Relaxed structures: Pmc21 ScAlN2(100) [wurtzite (11-20)] on Immm RbO(011)

2 cells of ScAlN2(100) on 3 of RbO(011), with [001] along [11-1]; the film is strained by +2.3% and −4.3% in the plane and +1.4% along its normal. The learned potential PET-MAD placed the film on the substrate, for up to three pairs of terminations. DFT then relaxed up to 6 Å on each side of the interface, with the rest of the substrate held and the rest of the film rigid, and the same atoms of each slab alone.

The interface (24 Al, 48 N, 24 O, 24 Rb and 24 Sc atoms), relaxed in r2SCAN+rVV10:
144
Lattice="2.07 4.6033 0 -10.3501 4.6033 0 0 0 50.4" pbc="T T F"
Rb -0.013 1.628 6.993
Rb -6.223 6.231 6.993
Rb -2.083 6.231 6.993
O -8.296 4.455 7.548
O -4.156 4.455 7.548
O -0.016 4.455 7.548
O -8.297 5.443 8.697
O -4.157 5.443 8.697
O -0.017 5.443 8.697
Rb -6.222 3.648 9.238
Rb -2.082 3.648 9.238
Rb -8.292 8.251 9.238
Rb -8.28 5.509 11.56
Rb -4.14 5.509 11.56
Rb 0 5.509 11.56
O -6.21 3.704 12.096
O -2.07 3.704 12.096
O -8.28 8.307 12.096
O 0 0.08 13.252
O -6.21 4.683 13.252
O -2.07 4.683 13.252
Rb -4.14 2.878 13.789
Rb 0 2.878 13.789
Rb -6.21 7.481 13.789
Rb 0 0.149 16.101
Rb -6.21 4.752 16.101
Rb -2.07 4.752 16.101
O -4.14 2.947 16.637
O 0 2.947 16.637
O -6.21 7.55 16.637
O -8.28 3.926 17.793
O -4.14 3.926 17.793
O 0 3.927 17.793
Rb -4.16 6.7 18.241
Rb -8.246 6.725 18.347
Rb -2.081 2.159 18.36
Rb -4.312 3.933 20.573
Rb 0.141 4.005 20.648
Rb -8.332 4.068 20.793
O -4.293 6.776 20.863
O -2.07 2.405 21.16
O -8.327 6.88 21.405
O -6.198 2.898 22.167
Rb -2.112 5.673 22.199
O -2.307 2.997 22.516
O -8.331 7.898 22.508
Rb -6.098 5.87 22.64
Rb -0.172 1.431 22.948
Sc -2.73 2.844 24.716
Sc -8.112 7.804 24.774
N -4.405 4.04 25.019
N -1.534 5.564 24.99
Sc -3.547 6.013 25.003
Sc -7.291 4.696 25.109
N -8.875 5.949 25.115
N -6.115 7.408 25.069
N -1.275 2.76 26.235
N 1.267 4.368 26.252
Al -0.627 4.555 26.344
Al 0.093 1.427 26.418
Al -5.073 3.757 26.791
N -3.924 6.709 26.808
Al -5.792 6.773 26.819
N -6.425 5.013 26.862
Sc -2.263 2.577 28.139
Sc -8.566 8.118 28.147
N -1.059 5.19 28.189
N -9.485 6.156 28.212
Sc -3.101 5.69 28.335
N -4.017 3.74 28.358
Sc -7.745 4.968 28.361
N -6.519 7.598 28.361
Al 0.038 1.422 29.944
N -1.278 2.738 29.944
Al -5.136 3.723 29.944
N 1.246 4.357 29.943
Al -0.61 4.481 29.944
N -6.453 5.039 29.944
N -3.929 6.659 29.943
Al -5.785 6.782 29.944
Sc -2.431 2.602 31.628
N -4.172 3.769 31.627
Sc -7.606 4.904 31.628
N -1.207 5.233 31.628
Sc -3.251 5.724 31.627
N -9.347 6.07 31.627
N -6.382 7.535 31.628
Sc -8.426 8.026 31.627
Al 0.038 1.422 33.311
N -1.278 2.738 33.311
Al -5.136 3.723 33.311
N 1.246 4.357 33.31
Al -0.61 4.481 33.311
N -6.453 5.039 33.311
N -3.929 6.659 33.31
Al -5.785 6.782 33.311
Sc -2.431 2.602 34.995
N -4.172 3.769 34.995
Sc -7.606 4.904 34.995
N -1.207 5.233 34.995
Sc -3.251 5.724 34.995
N -9.347 6.07 34.995
N -6.382 7.535 34.995
Sc -8.426 8.026 34.995
Al 0.038 1.422 36.678
N -1.278 2.738 36.678
Al -5.136 3.723 36.678
N 1.246 4.357 36.677
Al -0.61 4.481 36.678
N -6.453 5.039 36.678
N -3.929 6.659 36.677
Al -5.785 6.782 36.678
Sc -2.431 2.602 38.362
N -4.172 3.769 38.361
Sc -7.606 4.904 38.362
N -1.207 5.233 38.362
Sc -3.251 5.724 38.362
N -9.347 6.07 38.361
N -6.382 7.535 38.362
Sc -8.426 8.026 38.362
Al 0.031 1.429 40.011
Al -5.144 3.73 40.011
Al -0.594 4.473 40.011
Al -5.769 6.775 40.011
N -1.291 2.736 40.061
N 1.263 4.357 40.061
N -6.466 5.038 40.061
N -3.912 6.659 40.061
N -4.173 3.813 41.679
N -1.178 5.248 41.681
N -9.348 6.115 41.679
N -6.353 7.55 41.681
Sc -2.462 2.629 41.765
Sc -7.637 4.93 41.765
Sc -3.208 5.72 41.764
Sc -8.383 8.022 41.764
Al -0.172 1.441 43.115
Al -5.347 3.743 43.115
Al -0.449 4.327 43.118
Al -5.624 6.629 43.118
N -1.3 2.792 43.418
N 1.311 4.389 43.416
N -6.475 5.094 43.418
N -3.864 6.691 43.416

The strained slab of Pmc21 ScAlN2(100) [wurtzite (11-20)] alone (24 Al, 48 N and 24 Sc atoms), relaxed in r2SCAN+rVV10:
96
Lattice="2.07 4.6033 0 -10.3501 4.6033 0 0 0 32" pbc="T T F"
Sc -2.428 2.655 6.746
Sc -7.603 4.957 6.746
Sc -3.231 5.779 6.743
Sc -8.406 8.08 6.743
N -4.035 3.863 6.88
N -1.258 5.387 6.88
N -9.21 6.165 6.88
N -6.433 7.689 6.88
Al 0.078 1.465 8.443
N -1.275 2.765 8.4
Al -5.097 3.767 8.443
N 1.256 4.402 8.398
Al -0.618 4.536 8.443
N -6.45 5.067 8.4
N -3.919 6.703 8.398
Al -5.793 6.838 8.443
Sc -2.426 2.634 10.108
N -4.161 3.813 10.136
Sc -7.601 4.936 10.108
N -1.202 5.265 10.137
Sc -3.242 5.758 10.103
N -9.336 6.115 10.136
N -6.377 7.566 10.137
Sc -8.417 8.06 10.103
Al 0.043 1.44 11.796
N -1.274 2.756 11.796
Al -5.132 3.741 11.796
N 1.25 4.375 11.795
Al -0.606 4.499 11.796
N -6.449 5.057 11.796
N -3.925 6.677 11.795
Al -5.781 6.8 11.796
Sc -2.427 2.62 13.48
N -4.168 3.787 13.479
Sc -7.601 4.922 13.48
N -1.203 5.251 13.48
Sc -3.247 5.742 13.479
N -9.343 6.088 13.479
N -6.378 7.553 13.48
Sc -8.422 8.044 13.479
Al 0.043 1.44 15.163
N -1.274 2.756 15.163
Al -5.132 3.741 15.163
N 1.25 4.375 15.162
Al -0.606 4.499 15.163
N -6.449 5.057 15.163
N -3.925 6.677 15.162
Al -5.781 6.8 15.163
Sc -2.427 2.62 16.847
N -4.168 3.787 16.846
Sc -7.601 4.922 16.847
N -1.203 5.251 16.847
Sc -3.247 5.742 16.846
N -9.343 6.088 16.846
N -6.378 7.553 16.847
Sc -8.422 8.044 16.846
Al 0.043 1.44 18.53
N -1.274 2.756 18.53
Al -5.132 3.741 18.53
N 1.25 4.375 18.529
Al -0.606 4.499 18.53
N -6.449 5.057 18.53
N -3.925 6.677 18.529
Al -5.781 6.8 18.53
Sc -2.427 2.62 20.214
N -4.168 3.787 20.214
Sc -7.601 4.922 20.214
N -1.203 5.251 20.214
Sc -3.247 5.742 20.214
N -9.343 6.088 20.214
N -6.378 7.553 20.214
Sc -8.422 8.044 20.214
Al 0.035 1.447 21.863
N -1.287 2.754 21.913
Al -5.14 3.748 21.863
N 1.267 4.375 21.913
Al -0.59 4.491 21.863
N -6.462 5.056 21.913
N -3.908 6.676 21.913
Al -5.765 6.793 21.863
N -4.169 3.831 23.532
N -1.174 5.266 23.533
N -9.344 6.133 23.532
N -6.349 7.568 23.533
Sc -2.458 2.647 23.617
Sc -7.633 4.948 23.617
Sc -3.204 5.738 23.616
Sc -8.379 8.04 23.616
Al -0.168 1.459 24.967
Al -5.343 3.761 24.967
Al -0.445 4.345 24.97
Al -5.62 6.647 24.97
N -1.296 2.81 25.27
N 1.315 4.407 25.268
N -6.471 5.112 25.27
N -3.86 6.709 25.268

The interface (24 Al, 48 N, 24 O, 24 Rb and 24 Sc atoms), relaxed in r2SCAN+rVV10:
144
Lattice="2.07 4.6033 0 -10.3501 4.6033 0 0 0 50.4" pbc="T T F"
Rb -0.013 1.628 6.545
Rb -6.223 6.231 6.545
Rb -2.083 6.231 6.545
O -8.296 4.455 7.1
O -4.156 4.455 7.1
O -0.016 4.455 7.1
O -8.297 5.443 8.248
O -4.157 5.443 8.248
O -0.017 5.443 8.248
Rb -6.222 3.648 8.79
Rb -2.082 3.648 8.79
Rb -8.292 8.251 8.79
Rb -8.28 5.509 11.111
Rb -4.14 5.509 11.111
Rb 0 5.509 11.111
O -6.21 3.704 11.648
O -2.07 3.704 11.648
O -8.28 8.307 11.648
O 0 0.08 12.804
O -6.21 4.683 12.804
O -2.07 4.683 12.804
Rb -4.14 2.878 13.34
Rb 0 2.878 13.34
Rb -6.21 7.481 13.34
Rb 0 0.149 15.652
Rb -6.21 4.752 15.652
Rb -2.07 4.752 15.652
O -4.14 2.947 16.189
O 0 2.947 16.189
O -6.21 7.55 16.189
O -8.28 3.926 17.345
O -4.14 3.926 17.345
O 0 3.927 17.345
Rb -2.071 2.134 17.888
Rb -8.28 6.717 17.896
Rb -4.14 6.734 17.913
Rb 0.035 4.026 20.194
Rb -8.276 3.962 20.268
Rb -4.183 4.013 20.251
O -2.076 2.22 20.721
O -8.282 6.754 20.735
O -4.16 6.757 20.888
O -2.059 3.261 21.788
O -8.271 7.726 21.864
O -6.218 3.176 21.974
Rb -0.015 1.452 22.426
Rb -2.01 5.995 22.476
Rb -6.22 5.928 22.558
N -4.748 5.429 25.238
N -4.217 2.416 25.273
N 0.385 3.144 25.295
N -9.426 4.765 25.283
Al -3.614 4.073 25.542
Al -3.93 7.007 25.481
Al 1.238 4.673 25.618
Al -8.807 6.414 25.582
Sc -5.909 5.287 26.915
Sc -1.517 6.071 26.948
Sc -6.654 8.384 26.927
N -1.559 0.998 27.049
Sc -0.775 2.979 26.956
N -6.702 3.296 26.983
N -2.479 4.164 27.022
N -7.623 6.472 27.017
N -4.284 2.405 28.647
N 0.417 3.077 28.642
N -9.445 4.699 28.631
N -4.77 5.388 28.631
Al -3.446 4.08 28.691
Al 1.116 4.816 28.7
Al -8.606 6.379 28.688
Al -4.067 7.126 28.677
N -1.567 0.984 30.34
Sc -0.721 2.957 30.34
N -6.742 3.286 30.34
N -2.462 4.123 30.339
Sc -5.896 5.258 30.34
Sc -1.542 6.079 30.34
N -7.637 6.425 30.339
Sc -6.716 8.38 30.34
N -4.289 2.41 32.023
N 0.432 3.092 32.023
Al -3.427 4.078 32.023
N -9.464 4.712 32.023
Al 1.1 4.836 32.023
N -4.743 5.394 32.023
Al -8.602 6.38 32.023
Al -4.075 7.137 32.023
N -1.567 0.984 33.707
Sc -0.721 2.957 33.707
N -6.742 3.286 33.707
N -2.462 4.123 33.707
Sc -5.896 5.258 33.707
Sc -1.542 6.079 33.707
N -7.637 6.425 33.707
Sc -6.716 8.38 33.707
N -4.289 2.41 35.39
N 0.432 3.092 35.39
Al -3.427 4.078 35.39
N -9.464 4.712 35.39
Al 1.1 4.836 35.39
N -4.743 5.394 35.39
Al -8.602 6.38 35.39
Al -4.075 7.137 35.39
N -1.567 0.984 37.074
Sc -0.721 2.957 37.074
N -6.742 3.286 37.074
N -2.462 4.123 37.074
Sc -5.896 5.258 37.074
Sc -1.542 6.079 37.074
N -7.637 6.425 37.074
Sc -6.716 8.38 37.074
N -4.289 2.41 38.757
N 0.432 3.092 38.757
Al -3.427 4.078 38.757
N -9.464 4.712 38.757
Al 1.1 4.836 38.757
N -4.743 5.394 38.757
Al -8.602 6.38 38.757
Al -4.075 7.137 38.757
N -1.567 0.988 40.418
Sc -0.718 2.965 40.441
N -6.742 3.29 40.418
N -2.459 4.14 40.417
Sc -5.893 5.267 40.441
Sc -1.54 6.091 40.444
N -7.634 6.442 40.417
Sc -6.715 8.392 40.444
Al -3.381 4.106 42.119
Al 1.091 4.879 42.119
Al -8.556 6.408 42.119
Al -4.084 7.181 42.119
N -4.278 2.437 42.161
N 0.436 3.103 42.158
N -9.453 4.738 42.161
N -4.739 5.404 42.158
N -1.613 1.104 43.692
N -6.788 3.405 43.692
N -2.338 4.189 43.691
N -7.513 6.491 43.691
Sc -0.723 2.993 43.82
Sc -5.898 5.295 43.82
Sc -1.515 6.109 43.823
Sc -6.69 8.41 43.823

The strained slab of Pmc21 ScAlN2(100) [wurtzite (11-20)] alone (24 Al, 48 N and 24 Sc atoms), relaxed in r2SCAN+rVV10:
96
Lattice="2.07 4.6033 0 -10.3501 4.6033 0 0 0 32" pbc="T T F"
N -4.234 2.434 6.732
N 0.404 3.137 6.73
N -9.409 4.736 6.732
N -4.771 5.439 6.73
Al -3.637 4.088 7.01
Al 1.248 4.679 7.011
Al -8.812 6.39 7.01
Al -3.927 6.98 7.011
Sc -0.76 2.981 8.381
Sc -5.935 5.282 8.381
Sc -1.499 6.071 8.381
Sc -6.674 8.373 8.381
N -1.543 0.994 8.469
N -6.718 3.296 8.469
N -2.47 4.165 8.467
N -7.645 6.466 8.467
N -4.278 2.395 10.093
N 0.407 3.078 10.092
Al -3.442 4.075 10.13
N -9.453 4.696 10.093
Al 1.111 4.815 10.131
N -4.768 5.379 10.092
Al -8.617 6.376 10.13
Al -4.064 7.117 10.131
N -1.57 0.98 11.787
Sc -0.723 2.952 11.787
N -6.745 3.281 11.787
N -2.465 4.118 11.787
Sc -5.898 5.253 11.787
Sc -1.544 6.074 11.787
N -7.64 6.42 11.787
Sc -6.719 8.376 11.787
N -4.292 2.405 13.469
N 0.429 3.088 13.47
Al -3.429 4.073 13.47
N -9.467 4.707 13.469
Al 1.097 4.831 13.47
N -4.746 5.389 13.47
Al -8.604 6.375 13.47
Al -4.078 7.132 13.47
N -1.57 0.98 15.154
Sc -0.723 2.952 15.154
N -6.745 3.281 15.154
N -2.465 4.118 15.154
Sc -5.898 5.253 15.154
Sc -1.544 6.074 15.154
N -7.64 6.42 15.154
Sc -6.719 8.376 15.154
N -4.292 2.405 16.837
N 0.429 3.088 16.837
Al -3.429 4.073 16.837
N -9.467 4.707 16.837
Al 1.097 4.831 16.837
N -4.746 5.389 16.837
Al -8.604 6.375 16.837
Al -4.078 7.132 16.837
N -1.57 0.98 18.521
Sc -0.723 2.952 18.521
N -6.745 3.281 18.521
N -2.465 4.118 18.521
Sc -5.898 5.253 18.521
Sc -1.544 6.074 18.521
N -7.64 6.42 18.521
Sc -6.719 8.376 18.521
N -4.292 2.405 20.204
N 0.429 3.088 20.204
Al -3.429 4.073 20.204
N -9.467 4.707 20.204
Al 1.097 4.831 20.204
N -4.746 5.389 20.204
Al -8.604 6.375 20.204
Al -4.078 7.132 20.204
N -1.57 0.984 21.865
Sc -0.721 2.961 21.888
N -6.745 3.285 21.865
N -2.462 4.135 21.864
Sc -5.896 5.262 21.888
Sc -1.543 6.086 21.89
N -7.637 6.437 21.864
Sc -6.718 8.388 21.89
N -4.28 2.432 23.608
N 0.433 3.098 23.605
Al -3.384 4.101 23.566
N -9.456 4.733 23.608
Al 1.088 4.874 23.566
N -4.742 5.4 23.605
Al -8.559 6.403 23.566
Al -4.087 7.176 23.566
N -1.616 1.099 25.139
N -6.791 3.401 25.139
N -2.341 4.185 25.138
N -7.516 6.486 25.138
Sc -0.726 2.988 25.267
Sc -5.901 5.29 25.267
Sc -1.517 6.104 25.27
Sc -6.692 8.405 25.27
